Relaxed structures: amorphous La50Nb19Si17Bi14 oxide

A learned potential made each cell by melting and quenching, and DFT then relaxed it at 0 K.

A cell of the glass, with its volume free (Bi5La18Nb7O64Si6), relaxed in r2SCAN+rVV10:
100
Lattice="11.581 0 0 0 11.581 0 0 0 11.581" pbc="T T T"
Bi 10.691 2.06 0.178
O 3.347 4.635 0.598
O 6.132 5.905 0.55
O 2.006 7.578 0.641
O 8.352 1.692 0.669
La 11.571 5.975 0.732
La 7.885 8.819 0.767
O 10.114 9.76 1.013
La 1.937 0.078 1.067
O 3.133 2.091 1.378
La 7.084 3.915 1.418
O 4.316 10.858 1.607
O 0.691 3.846 1.712
La 4.212 6.812 1.706
O 9.717 7.046 1.903
Si 7.904 0.898 1.988
O 7.973 10.878 2.133
O 11.53 0.942 2.198
Nb 2.549 3.857 2.152
O 5.957 8.68 2.29
O 6.539 1.663 2.443
O 9.148 4.463 2.405
O 0.978 9.804 2.482
Si 4.886 9.822 2.748
O 4.756 3.925 2.782
O 2.447 5.632 2.965
Si 9.51 5.945 3.073
La 10.309 10.748 3.114
O 8.969 1.374 3.229
O 3.568 8.885 3.185
La 4.46 1.264 3.282
La 11.019 2.94 3.651
O 2.323 2.842 3.82
O 10.942 5.56 3.819
O 5.392 6.259 3.873
Nb 1.901 9.599 4.05
O 5.431 10.681 4.014
O 8.397 6.437 4.144
Si 5.227 4.643 4.168
O 6.738 4.043 4.411
O 2.645 11.236 4.424
Bi 6.379 7.951 4.871
La 1.413 5.744 5.014
O 0.075 10.106 4.993
Bi 7.904 1.236 5.128
O 1.746 8.066 5.206
O 4.145 4.423 5.358
O 9.34 11.283 5.428
O 9.319 2.712 5.534
O 4.862 1.466 5.624
O 0.478 3.378 5.79
Bi 8.116 4.956 5.818
O 4.63 8.031 6.044
La 2.747 2.538 6.187
O 6.996 6.635 6.496
Bi 4.628 11.168 6.527
Nb 10.755 10.402 6.682
O 2.478 5.981 7.078
O 6.462 3.869 7.161
La 4.947 5.756 7.278
O 2.873 0.511 7.448
La 2.827 8.348 7.389
O 9.405 9.338 7.395
La 10.485 2.918 7.517
O 10.933 0.479 7.624
O 0.614 9.62 7.666
O 11.367 5.489 7.93
O 5.961 11.04 8.245
O 8.072 1.936 8.383
O 2.265 3.568 8.361
O 8.723 4.799 8.496
Nb 1.432 5.269 8.741
O 4.996 7.57 8.793
Nb 6.786 3.246 8.905
La 9.624 7.334 8.902
La 8.183 11.181 9.07
La 1.366 11.559 9.104
O 2.337 6.931 9.366
O 5.616 5.053 9.455
O 2.741 9.52 9.546
O 5.383 2.307 9.566
O 10.26 3.192 9.867
Si 9.168 4.396 10.018
O 7.576 7.482 10.142
O 9.634 9.362 10.105
Nb 5.859 6.801 10.305
O 11.559 7.522 10.333
La 4.881 10.417 10.405
O 1.129 4.783 10.488
O 3.243 0.414 10.625
La 3.191 2.825 10.586
O 7.766 3.803 10.636
Nb 1.651 8.271 10.577
O 10.256 0.179 10.684
O 9.744 5.642 10.833
O 1.033 1.597 10.902
O 7.112 10.433 10.889
O 0.621 10.053 10.998
Si 10.553 10.208 11.127
O 4.858 8.096 11.346

A cell of the glass, with its volume free (Bi5La18Nb7O64Si6), relaxed in r2SCAN+rVV10:
100
Lattice="11.6029 0 0 0 11.6029 0 0 0 11.6029" pbc="T T T"
Bi 4.37 0.667 0.238
Nb 8.317 0.552 0.337
Nb 10.339 7.186 0.269
Bi 1.155 2.12 0.427
O 4.87 7.087 0.364
O 0.258 4.014 0.509
O 10.195 0.272 0.664
Si 4.16 5.626 0.679
La 7.106 6.38 0.755
O 0.386 6.691 1.016
La 9.572 3.573 1.261
O 5.272 4.672 1.332
Nb 2.087 8.012 1.302
O 7.864 10.564 1.328
O 9.141 7.736 1.565
O 0.919 9.431 1.64
O 2.638 2.79 1.737
O 2.922 6.034 1.69
O 7.912 1.718 2.021
O 4.561 0.168 2.216
La 10.033 9.921 2.217
O 11.438 2.325 2.399
O 8.087 4.832 2.379
O 3.456 8.75 2.392
La 1.186 4.688 2.795
O 6.397 6.741 3.072
La 6.431 10.229 3.217
O 1.573 7.3 3.495
Si 7.447 1.926 3.552
La 4.123 2.377 3.6
O 11.353 11.332 3.656
O 6.518 3.247 3.822
O 10.985 5.883 3.909
La 4.09 6.8 3.881
La 1.911 10.083 3.923
Nb 7.058 5.215 3.965
Nb 0.224 1.589 4.076
O 8.569 10.144 4.054
O 6.503 0.764 4.151
O 2.005 1.039 4.232
O 3.051 4.56 4.219
O 11.069 8.668 4.183
O 8.896 2.107 4.322
Si 0.17 7.232 4.335
O 0.299 3.357 4.826
O 5.576 8.62 4.819
O 5.571 5.38 5.254
O 8.315 5.481 5.28
La 10.141 10.274 5.742
O 3.929 10.718 5.653
O 10.813 1.073 5.761
Si 9.328 1.761 5.863
O 3.924 2.27 5.939
O 0.489 6.919 5.936
O 3.156 8.027 5.911
O 1.025 10.242 6.072
La 10.549 5.014 6.225
Nb 4.805 9.121 6.404
O 8.417 0.648 6.587
La 3.113 4.348 6.591
Bi 5.959 0.853 6.738
O 9.381 3.099 6.72
La 2.328 0.582 6.799
O 6.201 10.338 7.141
La 6.904 5.851 7.333
O 1.536 2.68 7.43
Bi 1.558 8.213 7.381
O 9.222 6.862 7.533
O 5.554 7.763 7.605
O 4.712 4.852 8.142
O 10.254 9.579 8.197
O 2.292 6.338 8.324
O 3.532 9.278 8.338
O 4.037 0.24 8.422
O 7.279 3.847 8.418
O 11.358 4.196 8.595
O 6.675 1.081 8.716
Si 0.584 2.795 8.743
La 8.75 2.165 8.884
O 11.215 1.508 9.026
Nb 9.563 8.001 8.956
Si 3.348 10.625 9.269
La 6.641 10.515 9.483
O 1.782 10.951 9.463
La 4.286 7.112 9.569
O 7.912 8.327 9.695
Bi 5.623 3.85 9.768
O 10.882 6.912 9.823
O 1.633 2.992 10.008
O 6.36 5.791 10.094
O 8.699 11.488 10.138
La 11.125 10.943 10.156
La 1.167 5.434 10.257
O 4.262 10.384 10.626
O 3.529 5.113 10.864
O 2.315 7.881 11.087
O 10.306 8.971 11.092
O 8.578 2.409 11.208
O 6.373 0.497 11.38
O 9.339 5.632 11.546

A cell of the glass, with its volume free (Bi5La18Nb7O64Si6), relaxed in r2SCAN+rVV10:
100
Lattice="11.4441 0 0 0 11.4441 0 0 0 11.4441" pbc="T T T"
O 0.092 6.67 0.134
O 3.936 8.612 0.087
O 8.706 10.9 0.122
O 2.655 1.266 0.202
O 9.014 5.99 0.248
Si 10.51 5.396 0.392
O 4.491 3.176 0.672
O 6.744 4.38 0.654
Bi 6.814 10.32 1.082
O 10.808 0.731 1.353
Nb 10.16 10.267 1.355
La 1.005 2.717 1.616
O 8.733 2.457 1.682
Si 3.762 8.706 1.738
O 8.332 9.024 1.82
O 10.91 4.811 1.863
La 7.389 6.607 1.886
O 2.92 10.077 1.93
Bi 4.109 5.37 2.201
O 2.867 7.411 2.153
O 10.995 8.901 2.298
O 5.251 8.705 2.388
La 6.322 2.688 2.545
O 2.131 4.771 2.542
O 7.011 0.295 2.615
La 0.615 6.78 2.957
Nb 9.486 1.402 3.06
O 9.329 6.65 3.217
O 2.177 1.831 3.287
O 9.641 10.968 3.285
O 7.197 4.706 3.384
O 10.94 2.421 3.556
O 4.497 3.983 3.728
La 9.513 4.442 3.899
O 5.231 6.717 3.969
La 2.739 11.252 4.063
La 9.291 8.741 4.177
O 8.293 2.06 4.349
O 4.919 10.475 4.342
O 5.457 1.692 4.645
Nb 4.989 8.501 4.676
O 0.286 5.15 4.81
La 2.288 3.777 4.86
O 0.161 8.129 4.903
O 7.034 8.84 4.898
Bi 6.792 11.358 4.858
O 3.202 8.591 5.032
La 5.957 5.023 5.449
O 3.156 1.511 5.989
O 1.446 10.394 6.022
Si 4.769 1.76 6.146
O 8.763 4.696 6.121
Si 0.305 9.22 6.092
O 10.314 10.017 6.096
O 3.548 5.27 6.175
O 8.966 7.597 6.294
O 5.277 8.52 6.626
O 10.132 1.282 6.742
La 10.818 6.103 6.819
O 5.473 0.504 6.912
O 5.193 3.154 6.852
Nb 7.358 8.202 7.038
O 7.739 10.339 7.103
O 6.712 6.443 7.346
Bi 8.674 2.983 7.366
O 0.567 8.307 7.424
Nb 9.448 11.167 7.53
La 1.317 0.802 7.636
La 3.117 8.803 7.716
O 1.743 3.161 7.785
O 10.531 3.804 8.06
La 3.719 4.595 8.271
O 10.804 10.651 8.65
O 8.43 0.769 8.828
O 7.987 8.383 8.788
O 2.668 10.844 8.768
O 9.937 6.436 8.893
La 6.159 0.068 9.023
O 1.371 5.521 9.01
Nb 0.563 3.629 9.243
O 4.084 7.096 9.369
O 5.643 4.712 9.546
O 5.215 9.447 9.477
La 7.743 6.064 9.558
La 10.733 8.382 9.611
O 0.295 1.825 9.698
O 7.955 3.474 9.673
O 4.487 2.246 9.758
O 1.683 8.378 9.904
Si 4.995 8.084 10.331
O 2.319 3.631 10.613
Nb 6.22 3.334 10.671
Bi 2.151 6.523 10.751
La 9.294 1.704 10.883
O 10.858 4.096 10.883
Si 3.459 2.509 11.014
La 2.111 10.511 11.027
O 6.75 1.479 11.055
O 6.256 7.412 11.078
O 11.307 9.97 11.35

A cell of the glass, with its volume free (Bi5La18Nb7O64Si6), relaxed in r2SCAN+rVV10:
100
Lattice="11.5675 0 0 0 11.5675 0 0 0 11.5675" pbc="T T T"
La 0.082 9.08 0.135
La 6.001 4.08 0.205
O 3.9 3.241 0.349
O 8.171 5.216 0.643
O 5.039 9.126 0.71
O 1.509 2.463 0.789
Si 7.225 1.014 1.079
O 8.059 7.88 1.052
O 9.5 10.302 1.171
O 5.946 6.278 1.288
O 0.295 11.414 1.266
O 2.126 5.335 1.433
O 3.291 0.481 1.649
O 8.78 1.31 1.575
O 6.444 2.314 1.583
O 10.921 4.802 1.55
Si 7.535 6.43 1.56
O 6.789 11.158 1.756
Nb 3.051 3.803 1.891
La 3.859 7.209 2.008
Nb 1.624 1.064 2.077
O 11.232 8.168 2.137
Nb 10.192 0.19 2.219
Bi 9.41 3.721 2.455
O 10.909 2.012 2.706
O 4.537 4.522 2.697
O 2.695 9.201 2.689
La 4.764 10.413 2.906
O 8.124 6.269 3.069
La 0.269 6.22 3.196
La 9.091 8.633 3.194
O 2.271 2.704 3.251
O 1.099 0.408 3.778
O 9.848 10.896 3.835
O 2.736 6.417 3.904
O 5.376 8.27 3.898
O 10.34 4.466 4.302
Bi 1.377 9.825 4.259
O 5.418 0.356 4.411
Bi 7.093 1.771 4.736
O 10.455 7.42 4.809
La 0.434 2.74 4.878
La 5.285 4.872 5.05
O 7.47 3.954 5.084
O 7.597 9.17 5.076
O 3.212 10.72 5.109
Si 6.189 8.362 5.338
Bi 8.741 5.76 5.426
O 5.107 2.542 5.494
Si 2.455 6.576 5.487
Nb 4.023 0.923 5.709
O 1.18 5.557 5.727
O 6.546 6.79 5.829
O 1.926 8.089 5.864
O 10.622 1.379 6.006
O 2.317 1.615 6.049
La 9.485 10.881 6.291
O 3.721 6.184 6.394
O 7.678 0.735 6.497
O 5.245 8.846 6.603
O 0.606 10.734 6.603
La 11.392 7.166 7.096
O 4.572 0.273 7.314
O 0.582 2.924 7.38
La 3.017 9.774 7.394
Nb 0.686 0.833 7.542
O 5.504 4.551 7.454
O 9.632 5.495 7.54
O 9.664 8.802 7.525
Bi 2.405 4.143 7.935
La 9.803 3.049 7.961
La 5.461 6.874 8.142
O 7.485 2.839 8.256
O 2.134 0.301 8.587
O 10.753 0.797 8.589
O 1.357 8.347 8.638
La 6.574 0.628 8.684
Si 6.226 3.772 8.659
O 1.045 5.628 8.674
Si 8.764 8.897 8.86
O 7.577 7.761 9.014
O 8.045 10.354 8.979
O 3.892 8.455 9.269
O 5.267 2.74 9.521
O 3.501 5.826 9.463
O 6.759 5 9.645
O 2.027 3.082 9.705
Nb 2.085 7.046 9.78
O 10.084 4.023 10.022
La 9.004 6.019 10.083
O 4.872 10.941 10.119
O 9.671 8.597 10.204
La 3.22 1.362 10.514
O 0.447 6.767 10.847
Nb 3.82 9.547 10.872
O 7.265 0.728 11.051
La 0.521 4.317 11.076
O 2.301 10.542 11.073
La 7.428 9.806 11.435
O 2.663 7.903 11.488

A cell of the glass, with its volume free (Bi5La18Nb7O64Si6), relaxed in r2SCAN+rVV10:
100
Lattice="11.4321 0 0 0 11.4321 0 0 0 11.4321" pbc="T T T"
La 6.668 1.929 0.01
O 4.718 5.883 0.113
La 2.904 4.247 0.233
O 4.973 0.232 0.371
O 0.45 8.681 0.445
O 1.918 10.992 1.119
La 8.127 8.494 1.213
O 5.941 9.03 1.353
O 7.071 6.305 1.539
La 4.119 7.514 1.679
O 8.364 2.063 1.833
O 2.211 2.744 1.818
O 10.714 4.564 1.862
O 7.827 10.84 1.948
O 2.298 5.807 2.029
La 3.462 0.805 2.153
O 5.352 2.466 2.185
Bi 0.265 6.489 2.194
O 10.34 0.346 2.31
La 8.474 4.432 2.308
Si 8.761 0.618 2.474
La 0.519 10.055 2.626
La 0.164 2.413 2.68
O 10.007 8.393 2.776
O 4.727 4.981 3.128
O 2.457 8.637 3.08
Si 5.258 3.484 3.401
O 7.589 8.276 3.76
O 1.298 0.669 3.865
O 4.086 10.614 3.928
O 4.857 8.15 3.988
O 8.43 0.655 4.116
O 6.77 3.673 4.072
O 8.931 6.14 4.193
Si 3.525 9.1 4.217
La 6.462 10.305 4.176
O 9.492 3.036 4.295
O 0.404 6.372 4.378
Nb 9.351 8.053 4.526
O 4.27 2.869 4.649
La 2.569 5.186 4.57
La 6.299 6.31 4.647
O 0.872 3.514 4.855
O 11.004 9.287 5.011
Nb 7.999 2.381 5.218
O 6.228 1.265 5.254
O 8.469 9.656 5.616
La 10.462 4.921 5.717
O 2.901 8.871 5.68
O 4.419 5.762 5.824
Si 4.994 2.084 5.935
La 1.569 1.521 6.002
Bi 10.058 11.01 5.96
O 8.125 4.013 6.302
O 9.834 7.289 6.404
O 3.925 1.061 6.596
O 5.333 10.014 6.566
O 8.488 1.324 6.731
O 1.879 6.077 6.913
O 6.677 6.869 6.899
La 0.827 8.287 6.931
O 5.647 3.075 7.07
O 1.728 10.77 7.061
Nb 3.59 10.198 7.28
O 2.512 3.319 7.438
O 11.413 1.851 7.936
La 4.336 6.639 7.855
O 10.049 9.995 7.904
Bi 7.157 11.379 7.934
O 11.134 4.929 8.039
Bi 8.316 7.605 7.967
Nb 7.178 4.198 8.052
O 3.099 8.615 8.198
Nb 1.592 4.699 8.275
O 8.534 5.563 8.507
La 3.971 1.939 9.046
O 3.945 10.924 8.995
O 7.999 3.045 9.096
O 6.119 1.129 9.219
O 5.947 5.128 9.174
O 0.417 8.132 9.301
O 2.855 5.489 9.402
Si 9.845 10.42 9.482
Nb 0.286 1.699 9.741
O 8.458 11.225 9.669
O 1.02 3.681 9.97
O 11.168 11.201 9.979
La 9.996 4.503 10.142
O 2.035 1.16 10.159
O 9.679 9.072 10.436
La 1.977 10.087 10.431
O 7.148 7.381 10.462
Si 11.003 8.039 10.674
Bi 5.484 9.897 10.846
O 10.403 2.32 10.888
O 4.709 3.041 10.87
Nb 6.513 5.788 11.14
O 10.335 6.639 11.126
O 3.741 8.796 11.176
O 7.719 4.296 11.429

A cell of the glass, with its volume free (Bi5La19Nb6O65Si7), relaxed in r2SCAN+rVV10:
102
Lattice="11.5622 0 0 0 11.5622 0 0 0 11.5622" pbc="T T T"
O 2.205 1.047 0.012
O 4.942 9.78 0.002
O 2.311 5.235 0.11
O 7.176 11.174 0.215
Nb 3.908 6.263 0.323
Si 6.509 9.713 0.376
O 9.185 3.05 0.657
La 6.69 3.88 0.733
La 10.971 9.526 0.878
O 8.031 6.05 1.003
O 0.07 3.578 1.227
O 1.515 10.285 1.247
O 9.843 0.052 1.332
O 0.404 7.14 1.312
Si 2.1 0.204 1.428
La 2.62 3.347 1.386
O 4.556 4.79 1.497
O 5.362 7.212 1.486
O 5.462 2.035 1.856
O 3.637 11.551 1.905
La 10.18 5.705 2.028
Nb 7.3 7.503 1.956
La 3.66 9.127 2.047
O 6.481 9.437 2.045
O 9.026 8.417 2.2
O 2.951 6.675 2.322
O 1.364 1.23 2.451
Si 1.388 6.96 2.601
O 8.123 1.666 2.95
La 10.533 2.034 2.938
La 8.272 10.815 2.879
O 6.582 4.014 3.296
O 0.762 5.626 3.339
Nb 6.407 2.015 3.509
O 1.328 8.303 3.476
O 9.787 4.219 3.604
O 7.144 6.74 3.603
La 4.807 5.788 3.758
O 2.906 3.438 3.851
O 10.38 11.306 4.009
O 6.225 0.149 4.075
O 4.166 8.411 4.309
Bi 2.73 1.274 4.492
O 0.614 1.586 5.009
O 1.665 10.639 5.009
Bi 1.353 4.571 5.086
La 8.13 4.489 5.155
O 6.688 2.538 5.407
O 8.277 10.227 5.357
Nb -0.001 11.314 5.425
O 2.993 5.869 5.455
La 5.567 9.711 5.479
O 9.476 2.172 5.637
La 2.071 8.304 5.656
O 9.531 6.915 5.902
O 5.908 5.685 6.067
O 11 9.313 6.091
O 7.169 8.091 6.165
O 0.501 6.295 6.265
Nb 9.093 8.793 6.293
La 7.771 0.818 6.467
O 2.892 1.329 6.653
O 5.5 0.193 6.803
O 10.003 4.606 6.907
Si 10.587 6.128 6.927
O 3.614 9.897 6.864
Si 6.467 6.884 7.029
O 11.093 0.144 7.243
Bi 10.645 2.468 7.368
Nb 3.848 0.045 7.721
O 5.149 7.622 7.672
La 3.69 5.694 7.768
O 9.034 9.23 8.04
O 7.532 6.279 8.059
O 8.883 1.77 8.4
O 10.618 6.775 8.406
O 4.897 3.772 8.54
O 2.103 7.55 8.514
La 11.476 9.453 8.649
Bi 7.074 3.516 8.771
O 2.109 10.691 8.892
O 2.412 4.118 9.053
O 3.51 1.575 9.17
O 4.873 10.971 9.236
Si 3.675 3.179 9.474
La 3.907 8.817 9.485
Bi 1.123 0.927 9.668
La 8.66 6.815 10.033
O 4.576 6.292 10.172
O 10.921 2.549 10.33
O 7.519 4.796 10.31
La 0.864 6.432 10.311
O 11.095 11.098 10.308
O 6.811 2.12 10.409
O 10.845 8.238 10.562
La 9.021 0.951 10.834
O 4.137 3.138 11.033
O 10.456 5.162 11.078
La 4.917 0.758 11.216
O 7.361 8.477 11.346
Si 10.582 3.58 11.515
O 2.917 7.906 11.52
